Relaxed structures from a DFT study of a Si dangling bond (backed by two C and one N) near the interface of nitrided SiO2 on 4H-SiC(11-20)

They can include metastable forms and reference structures, such as a clean host or a free molecule. Learned potentials proposed many of the starting structures, and made any amorphous part.

A reaction's end (C68H4N12O60Si107, charge +1, net moment 1 μB), relaxed in r2SCAN:
251
Lattice="10.6618 0 0 0 10.0772 0 0.2082 1.0451 27.3764" pbc="T T T"
Si 2.621 0.171 0.59
C 2.712 2.132 0.556
Si 0.936 2.883 0.628
Si 8.003 0.402 0.719
Si 9.938 5.388 0.68
Si 6.183 7.819 0.705
C 6.289 9.692 0.697
Si 6.257 2.856 0.777
Si 4.575 5.288 0.769
Si 0.921 7.844 0.765
N 0.991 9.607 0.848
N 7.841 2.153 0.907
N 0.863 4.645 0.851
N 6.199 4.608 0.894
N 4.61 7.04 0.904
N 9.996 7.138 0.899
C 0.028 2.13 2.13
C 8.921 4.67 2.124
C 7.19 7.174 2.15
C 3.604 9.661 2.124
Si 0.061 0.241 2.163
Si 5.361 0.266 2.192
C 5.334 2.149 2.242
Si 3.569 2.746 2.194
Si 8.899 2.78 2.17
C 3.569 4.644 2.215
Si 1.806 5.275 2.196
Si 7.151 5.288 2.191
C 1.86 7.156 2.218
Si 3.631 7.755 2.201
Si 8.964 7.802 2.174
C 8.948 9.703 2.154
Si 2.705 0.221 3.702
Si 8.054 0.251 3.726
C 2.68 2.12 3.723
C 8.05 2.153 3.748
Si 0.905 2.754 3.714
C 0.92 4.647 3.746
Si 9.807 5.285 3.719
C 9.815 7.186 3.747
Si 0.942 7.796 3.747
Si 6.283 7.801 3.724
C 0.924 9.689 3.737
C 6.271 9.693 3.725
Si 6.257 2.769 3.755
C 6.27 4.663 3.756
Si 4.48 5.277 3.753
C 4.502 7.177 3.763
Si 0.045 0.242 5.274
Si 5.379 0.242 5.263
C 5.367 2.137 5.286
C 10.697 2.136 5.274
Si 3.585 2.753 5.266
Si 8.924 2.764 5.282
C 3.589 4.643 5.287
C 8.924 4.653 5.272
Si 1.812 5.275 5.276
Si 7.149 5.286 5.281
C 1.826 7.173 5.286
C 7.16 7.18 5.273
Si 3.604 7.799 5.282
Si 8.934 7.803 5.276
C 3.599 9.688 5.262
C 8.93 9.691 5.275
C 2.701 2.135 6.819
C 8.033 2.14 6.829
Si 0.926 2.759 6.809
Si 6.255 2.763 6.815
C 0.926 4.647 6.822
C 6.258 4.652 6.824
Si 4.481 5.279 6.816
Si 9.816 5.283 6.804
C 4.488 7.175 6.827
C 9.821 7.177 6.819
Si 0.935 7.8 6.812
Si 6.264 7.802 6.803
C 0.932 9.688 6.825
C 6.262 9.69 6.81
Si 2.708 10.319 6.805
Si 8.039 10.322 6.808
Si 1.817 5.28 8.347
Si 7.146 5.285 8.348
C 7.156 7.177 8.344
Si 8.93 7.802 8.342
Si 5.372 10.322 8.339
C 5.365 2.139 8.354
C 10.698 2.135 8.36
Si 3.589 2.76 8.356
Si 8.922 2.759 8.359
C 3.591 4.649 8.36
C 8.921 4.648 8.354
C 1.824 7.174 8.353
Si 3.6 7.801 8.355
C 3.595 9.69 8.358
C 8.929 9.69 8.357
Si 10.706 10.318 8.361
C 2.696 2.136 9.913
C 8.028 2.14 9.915
Si 0.919 2.753 9.894
Si 6.247 2.763 9.883
C 0.924 4.644 9.896
C 6.256 4.652 9.894
Si 4.482 5.283 9.886
Si 9.813 5.28 9.871
C 4.495 7.179 9.902
C 9.825 7.173 9.886
Si 0.944 7.798 9.881
Si 6.27 7.804 9.87
C 0.933 9.685 9.921
C 6.264 9.691 9.878
Si 2.711 10.316 9.901
Si 8.039 10.322 9.887
C 5.364 2.144 11.421
C 10.688 2.128 11.445
Si 3.575 2.762 11.45
C 8.901 4.642 11.442
C 3.608 4.654 11.435
Si 1.831 5.27 11.412
Si 7.125 5.291 11.419
C 1.838 7.175 11.413
C 7.163 7.184 11.409
Si 3.622 7.801 11.442
Si 8.941 7.816 11.4
C 8.927 9.697 11.436
Si 5.384 10.318 11.406
Si 8.91 2.74 11.461
C 3.597 9.696 11.456
Si 10.708 10.306 11.468
Si 9.87 5.376 12.822
C 2.648 2.146 13.044
C 7.987 2.109 13.042
Si 0.874 2.705 13.005
Si 6.218 2.758 12.973
C 0.907 4.632 12.98
C 6.255 4.65 13.008
Si 4.461 5.29 12.994
C 4.541 7.169 13.016
C 9.88 7.202 12.952
Si 1.005 7.801 12.967
Si 6.303 7.793 12.963
C 6.278 9.684 12.953
Si 2.701 10.336 13.007
Si 8.051 10.277 12.999
C 0.943 9.679 13.076
H 9.943 4.224 14.195
N 2.003 7.113 14.243
N 10.539 1.981 14.336
N 5.207 2.141 14.26
N 3.471 4.626 14.309
N 7.327 7.111 14.259
N 8.998 9.571 14.347
Si 1.875 5.386 14.419
Si 7.211 5.37 14.435
Si 8.921 7.819 14.444
Si 5.34 10.451 14.382
Si 3.624 2.87 14.477
Si 3.586 7.824 14.488
C 3.642 9.688 14.488
Si 8.906 2.609 14.602
Si 10.6 10.3 14.573
C 9.009 4.619 14.652
H 3.133 10.04 15.396
O 6.361 10.116 15.577
O 0.9 5.166 15.736
O 6.533 4.903 15.814
O 9.626 7.12 15.758
O 4.178 7.311 15.907
O 3.125 2.52 16
Si 9.989 5.541 16.018
O 0.444 9.874 16.081
O 4.189 4.662 17.093
Si 5.767 5.036 17.229
Si 6.411 10.012 17.166
Si 3.349 3.317 17.419
Si 4.648 7.589 17.432
O 9.535 5.092 17.482
O 5.147 9.115 17.609
O 7.787 9.324 17.588
O 5.862 6.559 17.735
Si 0.55 9.967 17.724
O 6.432 1.415 17.758
O 0.424 1.449 18.099
O 1.919 3.59 18.091
O 6.429 3.992 18.255
O 1.974 9.419 18.256
O 4.239 2.496 18.5
O 3.447 7.327 18.474
O 10.092 9.147 18.57
Si 5.847 2.554 18.718
Si 0.969 2.653 19.018
Si 8.537 9.269 19.018
Si 9.89 5.017 19.067
O 0.451 6.041 19.357
Si 2.765 8.509 19.35
O 10.339 3.518 19.457
O 7.907 7.997 19.786
O 8.269 10.575 19.945
O 8.636 5.474 19.983
O 3.964 9.323 20.057
O 6.315 2.312 20.223
O 1.837 2.129 20.266
O 1.802 7.922 20.51
Si 0.676 6.806 20.778
Si 8.445 6.874 20.808
Si 7.217 1.194 20.976
O 9.913 7.429 21.249
Si 4.569 9.775 21.485
O 6.156 10.138 21.468
Si 2.355 1.821 21.755
O 3.755 1.036 21.852
O 1.049 5.728 21.929
O 8.07 1.962 22.118
O 7.467 6.654 22.061
O 1.175 0.958 22.464
O 4.299 8.572 22.529
O 2.632 3.164 22.619
O 9.704 4.106 22.645
O 7.019 4.227 22.922
Si 8.338 3.28 23.036
Si 0.188 5.153 23.183
Si 6.836 5.796 23.302
O 5.296 6.298 23.555
Si 4.931 7.874 23.841
O 10.166 6.358 23.982
O 6.381 8.531 24.056
Si 1.014 10.834 24.062
Si 2.314 3.384 24.193
O 1.212 4.546 24.264
O 10.125 10.717 24.427
O 1.898 9.577 24.518
O 8.583 2.791 24.568
O 7.675 5.977 24.684
O 1.642 2.051 24.812
O 8.876 8.258 25.047
O 7.551 10.526 25.01
O 3.607 3.729 25.08
Si 9.083 6.658 25.122
O 3.997 8.215 25.132
Si 8.888 1.333 25.188
Si 7.422 8.936 25.194
Si 2.84 9.166 25.765
Si 4.038 3.99 26.611
O 9.521 6.12 26.585
O 6.896 8.4 26.62
O 3.381 10.487 26.61
O 9.162 1.316 26.776
O 5.589 3.472 26.827
H 0.396 3.615 26.774
O 4.102 5.619 26.838
O 1.877 8.365 26.793
H 5.958 11.083 27.182

A reaction's end (C68H4N12O60Si107, charge +1, net moment 1 μB), relaxed in r2SCAN:
251
Lattice="10.6618 0 0 0 10.0772 0 0.2082 1.0451 27.3764" pbc="T T T"
Si 2.631 0.174 0.585
C 2.721 2.135 0.556
Si 0.946 2.885 0.625
Si 8.014 0.406 0.715
Si 9.946 5.391 0.669
Si 6.194 7.821 0.7
C 6.3 9.695 0.696
Si 6.265 2.859 0.772
Si 4.584 5.292 0.767
Si 0.932 7.846 0.761
N 1.003 9.609 0.849
N 7.849 2.156 0.907
N 0.871 4.646 0.851
N 6.207 4.611 0.895
N 4.621 7.043 0.905
N 10.007 7.141 0.897
C 0.038 2.133 2.129
C 8.931 4.673 2.12
C 7.2 7.177 2.149
C 3.614 9.665 2.125
Si 0.071 0.244 2.161
Si 5.372 0.269 2.189
C 5.344 2.152 2.241
Si 3.577 2.749 2.191
Si 8.908 2.783 2.167
C 3.579 4.647 2.215
Si 1.815 5.279 2.193
Si 7.161 5.291 2.188
C 1.87 7.159 2.217
Si 3.641 7.759 2.198
Si 8.976 7.805 2.171
C 8.958 9.706 2.154
Si 2.717 0.224 3.701
Si 8.067 0.254 3.724
C 2.691 2.123 3.724
C 8.06 2.157 3.747
Si 0.912 2.757 3.713
C 0.931 4.65 3.746
Si 9.815 5.289 3.716
C 9.826 7.189 3.746
Si 0.954 7.799 3.747
Si 6.296 7.805 3.723
C 0.935 9.691 3.738
C 6.282 9.697 3.724
Si 6.264 2.773 3.755
C 6.281 4.667 3.756
Si 4.487 5.28 3.753
C 4.513 7.18 3.763
Si 0.059 0.245 5.277
Si 5.393 0.246 5.265
C 0.047 2.139 5.274
C 5.378 2.14 5.287
Si 3.592 2.756 5.269
Si 8.93 2.768 5.283
C 3.601 4.646 5.288
C 8.937 4.657 5.272
Si 1.819 5.279 5.279
Si 7.156 5.29 5.283
C 1.838 7.175 5.286
C 7.171 7.183 5.273
Si 3.619 7.803 5.285
Si 8.948 7.807 5.28
C 3.61 9.691 5.263
C 8.941 9.694 5.275
C 2.714 2.138 6.82
C 8.046 2.143 6.828
Si 0.931 2.763 6.816
Si 6.262 2.767 6.821
C 0.94 4.65 6.824
C 6.273 4.655 6.826
Si 4.488 5.283 6.823
Si 9.822 5.287 6.814
C 4.501 7.178 6.828
C 9.833 7.179 6.82
Si 0.951 7.803 6.821
Si 6.281 7.806 6.811
C 0.944 9.69 6.827
C 6.274 9.693 6.811
Si 2.722 10.322 6.812
Si 8.055 10.326 6.816
C 7.169 7.179 8.347
C 5.379 2.142 8.356
C 10.712 2.138 8.361
Si 3.597 2.764 8.367
Si 8.929 2.764 8.369
C 3.606 4.653 8.363
C 8.938 4.652 8.359
Si 1.823 5.283 8.362
Si 7.157 5.288 8.361
C 1.838 7.177 8.355
Si 3.616 7.805 8.368
Si 8.948 7.804 8.358
C 3.608 9.693 8.36
C 8.942 9.691 8.358
Si 5.389 10.326 8.351
Si 10.722 10.322 8.374
C 2.712 2.139 9.915
C 8.043 2.14 9.912
Si 0.927 2.758 9.909
Si 6.261 2.769 9.895
C 0.939 4.647 9.899
C 6.274 4.656 9.899
Si 4.493 5.286 9.902
Si 9.819 5.279 9.904
C 4.509 7.182 9.906
C 9.839 7.174 9.89
Si 0.958 7.8 9.898
Si 6.289 7.807 9.89
C 0.946 9.688 9.924
C 6.278 9.693 9.881
Si 2.725 10.321 9.915
Si 8.058 10.324 9.905
C 10.705 2.133 11.445
C 5.382 2.152 11.425
C 8.925 4.645 11.448
C 3.62 4.661 11.437
Si 1.83 5.271 11.436
Si 7.149 5.29 11.444
C 1.85 7.178 11.418
C 7.179 7.186 11.417
Si 8.967 7.804 11.434
C 8.942 9.695 11.443
Si 5.401 10.328 11.421
Si 3.59 2.769 11.464
Si 8.918 2.75 11.47
Si 3.633 7.804 11.458
C 3.612 9.7 11.459
Si 10.721 10.313 11.486
C 2.668 2.149 13.042
C 8.021 2.13 13.043
Si 0.892 2.725 13.02
Si 6.252 2.775 12.987
C 0.932 4.63 12.98
C 6.267 4.665 13.017
Si 4.482 5.294 13.005
Si 9.843 5.286 12.967
C 4.554 7.176 13.017
C 9.89 7.174 12.96
Si 0.997 7.793 12.983
Si 6.321 7.802 12.983
C 6.295 9.696 12.954
Si 2.708 10.342 13.016
Si 8.071 10.303 13.02
C 0.952 9.681 13.08
N 2.017 7.109 14.241
N 10.576 2.007 14.328
N 5.226 2.144 14.258
N 3.492 4.629 14.313
N 7.326 7.14 14.276
N 9.014 9.581 14.348
Si 1.884 5.374 14.421
Si 8.937 7.819 14.449
Si 5.352 10.458 14.383
Si 8.993 2.769 14.548
Si 3.645 2.877 14.481
C 8.999 4.671 14.55
Si 7.241 5.38 14.475
Si 3.592 7.825 14.49
C 3.653 9.691 14.488
Si 10.604 10.332 14.577
H 3.147 10.044 15.397
O 6.36 10.111 15.581
O 0.918 5.155 15.732
H 8.409 2.266 15.809
O 6.453 4.926 15.806
O 9.648 7.112 15.751
Si 9.979 5.5 15.929
O 4.19 7.315 15.906
O 3.144 2.521 16.001
O 0.448 9.889 16.082
O 4.153 4.678 17.127
Si 5.736 5.044 17.237
Si 6.401 10.012 17.169
Si 3.334 3.317 17.425
O 9.531 5.048 17.412
Si 4.641 7.591 17.436
O 5.137 9.117 17.617
O 7.781 9.33 17.588
Si 0.536 9.967 17.723
O 6.413 1.413 17.766
O 5.845 6.561 17.765
O 0.387 1.442 18.112
O 1.895 3.574 18.082
O 6.409 3.993 18.251
O 1.963 9.435 18.264
O 4.222 2.497 18.512
O 3.423 7.329 18.459
O 10.084 9.135 18.569
Si 5.832 2.558 18.719
Si 0.938 2.653 19.012
Si 9.866 5.013 18.997
Si 8.53 9.271 19.014
O 0.427 6.036 19.313
Si 2.746 8.503 19.343
O 10.313 3.526 19.444
O 7.887 8.01 19.791
O 8.609 5.48 19.913
O 8.269 10.579 19.944
O 3.95 9.302 20.061
O 6.31 2.317 20.225
O 1.809 2.138 20.267
O 1.781 7.905 20.497
Si 0.657 6.781 20.739
Si 8.428 6.856 20.773
Si 7.21 1.193 20.967
O 9.896 7.394 21.232
Si 4.563 9.771 21.476
O 6.149 10.136 21.46
Si 2.349 1.822 21.742
O 3.746 1.032 21.837
O 1.039 5.704 21.894
O 7.459 6.623 22.036
O 8.059 1.951 22.124
O 1.175 0.96 22.467
O 4.3 8.579 22.538
O 2.641 3.159 22.615
O 9.686 4.107 22.639
O 7.004 4.211 22.939
Si 8.329 3.271 23.033
Si 0.184 5.147 23.157
Si 6.837 5.787 23.29
O 5.302 6.298 23.56
Si 4.941 7.876 23.837
O 10.181 6.358 23.97
O 6.394 8.529 24.054
Si 1.024 10.835 24.062
Si 2.314 3.384 24.182
O 1.204 4.537 24.245
O 10.138 10.709 24.44
O 1.911 9.578 24.52
O 8.591 2.786 24.567
O 7.687 5.978 24.669
O 1.653 2.05 24.816
O 8.89 8.255 25.049
O 7.562 10.522 25.024
O 3.602 3.74 25.079
Si 9.096 6.654 25.105
O 4.016 8.217 25.139
Si 8.899 1.331 25.187
Si 7.435 8.931 25.19
Si 2.855 9.167 25.76
Si 4.043 3.995 26.604
O 9.532 6.121 26.576
O 6.909 8.396 26.621
O 3.394 10.488 26.613
O 9.176 1.322 26.779
O 5.594 3.477 26.826
H 0.404 3.615 26.773
O 4.108 5.623 26.84
O 1.893 8.367 26.795
H 5.972 11.084 27.178

A reaction's end (C68H4N12O60Si107, charge +1, net moment 1 μB), relaxed in r2SCAN:
251
Lattice="10.6618 0 0 0 10.0772 0 0.2082 1.0451 27.3764" pbc="T T T"
Si 2.631 0.17 0.592
C 2.721 2.13 0.557
Si 0.946 2.88 0.63
Si 8.013 0.4 0.721
Si 9.948 5.386 0.68
Si 6.193 7.816 0.706
C 6.3 9.689 0.698
Si 6.266 2.853 0.776
Si 4.585 5.285 0.77
Si 0.931 7.841 0.768
N 1.002 9.604 0.849
N 7.851 2.151 0.907
N 0.872 4.643 0.852
N 6.209 4.605 0.895
N 4.62 7.037 0.905
N 10.006 7.136 0.9
C 0.039 2.127 2.13
C 8.931 4.667 2.125
C 3.615 9.659 2.125
Si 0.071 0.239 2.165
Si 5.372 0.264 2.193
C 5.345 2.146 2.242
Si 3.58 2.744 2.195
Si 8.91 2.777 2.17
C 3.579 4.641 2.216
Si 1.817 5.273 2.198
Si 7.162 5.284 2.192
C 1.87 7.153 2.219
C 7.2 7.171 2.151
Si 3.641 7.753 2.203
Si 8.975 7.799 2.176
C 8.959 9.7 2.155
Si 2.716 0.218 3.703
Si 8.066 0.247 3.727
C 2.692 2.117 3.724
C 8.061 2.15 3.749
Si 0.916 2.751 3.715
C 0.931 4.644 3.748
Si 9.819 5.282 3.722
C 9.826 7.183 3.749
Si 0.953 7.793 3.749
Si 6.294 7.798 3.726
C 0.935 9.686 3.738
C 6.283 9.69 3.726
Si 6.269 2.767 3.756
C 6.281 4.66 3.758
Si 4.491 5.274 3.755
C 4.513 7.174 3.764
Si 0.058 0.238 5.275
Si 5.391 0.238 5.264
C 0.048 2.132 5.274
C 5.379 2.134 5.287
Si 3.597 2.75 5.267
Si 8.937 2.76 5.282
C 3.601 4.64 5.289
C 8.936 4.65 5.276
Si 1.823 5.272 5.279
Si 7.161 5.283 5.284
C 1.838 7.169 5.288
C 7.171 7.177 5.275
Si 3.616 7.796 5.283
Si 8.946 7.799 5.28
C 3.611 9.685 5.262
C 8.942 9.687 5.276
C 2.715 2.131 6.819
C 8.046 2.135 6.827
Si 0.939 2.755 6.809
Si 6.268 2.76 6.816
C 0.938 4.643 6.826
C 6.271 4.649 6.828
Si 4.493 5.276 6.818
Si 9.828 5.279 6.813
C 4.5 7.172 6.828
C 9.833 7.172 6.823
Si 0.947 7.795 6.815
Si 6.276 7.798 6.805
C 0.945 9.683 6.825
C 6.275 9.686 6.81
Si 2.72 10.315 6.805
Si 8.052 10.318 6.808
C 7.168 7.174 8.347
Si 8.943 7.794 8.348
Si 5.385 10.319 8.339
C 5.379 2.136 8.355
C 10.712 2.13 8.358
Si 3.603 2.757 8.355
Si 8.937 2.755 8.355
C 3.604 4.646 8.363
C 8.935 4.644 8.366
Si 1.828 5.276 8.353
Si 7.16 5.281 8.354
C 1.836 7.17 8.355
Si 3.612 7.797 8.356
C 3.608 9.687 8.356
C 8.943 9.683 8.355
Si 10.719 10.313 8.36
C 2.712 2.132 9.911
C 8.043 2.13 9.905
Si 0.935 2.748 9.891
Si 6.264 2.763 9.882
C 0.935 4.637 9.902
C 6.272 4.651 9.902
Si 4.494 5.281 9.889
Si 9.824 5.273 9.897
C 4.506 7.177 9.903
C 9.837 7.164 9.893
Si 0.954 7.79 9.883
Si 6.282 7.8 9.875
C 0.947 9.68 9.919
C 6.277 9.688 9.877
Si 2.723 10.313 9.898
Si 8.055 10.311 9.884
C 10.707 2.122 11.443
C 5.383 2.153 11.422
Si 8.93 2.743 11.431
Si 3.593 2.764 11.446
C 3.613 4.655 11.436
Si 1.83 5.266 11.423
Si 7.142 5.289 11.434
C 1.843 7.168 11.415
C 7.174 7.182 11.416
Si 3.627 7.799 11.439
Si 8.96 7.785 11.419
C 8.945 9.679 11.435
Si 5.395 10.327 11.4
C 8.918 4.632 11.47
C 3.611 9.695 11.451
Si 10.723 10.297 11.465
C 6.288 9.701 12.943
C 2.676 2.14 13.038
C 8.003 2.112 13.005
Si 0.915 2.717 12.989
Si 6.23 2.78 12.978
C 0.927 4.615 13
C 6.261 4.671 13.023
Si 4.469 5.295 12.989
Si 9.855 5.262 12.956
C 9.876 7.147 12.983
C 4.549 7.176 13.01
Si 1 7.775 12.97
Si 6.305 7.815 12.956
Si 2.716 10.33 12.999
Si 8.065 10.273 12.979
C 0.958 9.66 13.071
N 2.019 7.108 14.238
N 10.606 1.969 14.318
N 5.228 2.149 14.263
N 3.493 4.628 14.313
N 7.302 7.181 14.283
N 9.014 9.594 14.334
Si 1.897 5.38 14.419
Si 8.922 7.843 14.44
Si 5.354 10.459 14.376
Si 9.005 2.565 14.469
Si 3.643 2.874 14.476
Si 7.161 5.451 14.473
Si 3.597 7.827 14.48
C 3.657 9.691 14.483
C 8.956 4.757 14.65
Si 10.632 10.28 14.565
H 3.148 10.047 15.389
H 8.664 4.005 15.462
O 6.374 10.125 15.572
O 0.93 5.203 15.748
O 6.436 4.954 15.82
O 9.658 7.208 15.774
O 4.19 7.314 15.899
O 3.136 2.525 15.997
Si 10.038 5.634 15.989
O 0.458 9.878 16.082
O 4.132 4.687 17.134
Si 6.397 10.027 17.161
Si 5.708 5.064 17.254
Si 3.324 3.316 17.425
O 9.547 5.127 17.432
Si 4.623 7.613 17.43
O 5.122 9.14 17.595
O 7.767 9.334 17.593
O 6.417 1.433 17.748
Si 0.53 9.974 17.728
O 5.822 6.58 17.78
O 0.362 1.452 18.101
O 1.884 3.57 18.076
O 6.398 4.006 18.248
O 1.957 9.466 18.286
O 3.398 7.354 18.443
O 4.219 2.499 18.507
O 10.074 9.137 18.561
Si 5.829 2.565 18.716
Si 0.924 2.655 19.011
Si 9.876 5.042 19.028
Si 8.522 9.28 19.019
O 0.444 6.051 19.34
O 10.299 3.538 19.425
Si 2.747 8.524 19.353
O 7.885 8.021 19.799
O 8.616 5.501 19.933
O 8.267 10.592 19.939
O 3.97 9.301 20.056
O 6.31 2.325 20.217
O 1.788 2.143 20.267
O 1.787 7.928 20.512
Si 0.665 6.805 20.768
Si 8.43 6.879 20.795
Si 7.212 1.206 20.971
O 9.901 7.423 21.239
Si 4.566 9.78 21.48
O 6.151 10.151 21.462
Si 2.338 1.826 21.745
O 3.74 1.043 21.814
O 1.041 5.724 21.915
O 8.064 1.969 22.116
O 7.462 6.642 22.051
O 1.174 0.953 22.465
O 4.3 8.59 22.538
O 2.63 3.162 22.615
O 9.695 4.113 22.64
O 7.012 4.225 22.933
Si 8.335 3.282 23.039
Si 0.185 5.154 23.176
Si 6.835 5.797 23.303
O 5.297 6.305 23.554
Si 4.937 7.882 23.843
O 10.17 6.361 23.978
O 6.391 8.533 24.053
Si 1.019 10.833 24.065
Si 2.316 3.385 24.19
O 1.211 4.545 24.254
O 10.13 10.715 24.43
O 1.906 9.578 24.521
O 8.59 2.791 24.568
O 7.681 5.982 24.68
O 1.646 2.051 24.81
O 8.884 8.26 25.048
O 7.557 10.527 25.013
O 3.607 3.733 25.079
Si 9.09 6.66 25.121
O 4.007 8.219 25.136
Si 8.895 1.333 25.19
Si 7.429 8.937 25.195
Si 2.848 9.168 25.767
Si 4.045 3.989 26.61
O 9.53 6.121 26.583
O 6.903 8.398 26.619
O 3.39 10.488 26.611
O 9.172 1.316 26.777
O 5.597 3.471 26.826
H 0.406 3.614 26.775
O 4.111 5.618 26.839
O 1.886 8.364 26.795
H 5.969 11.081 27.183
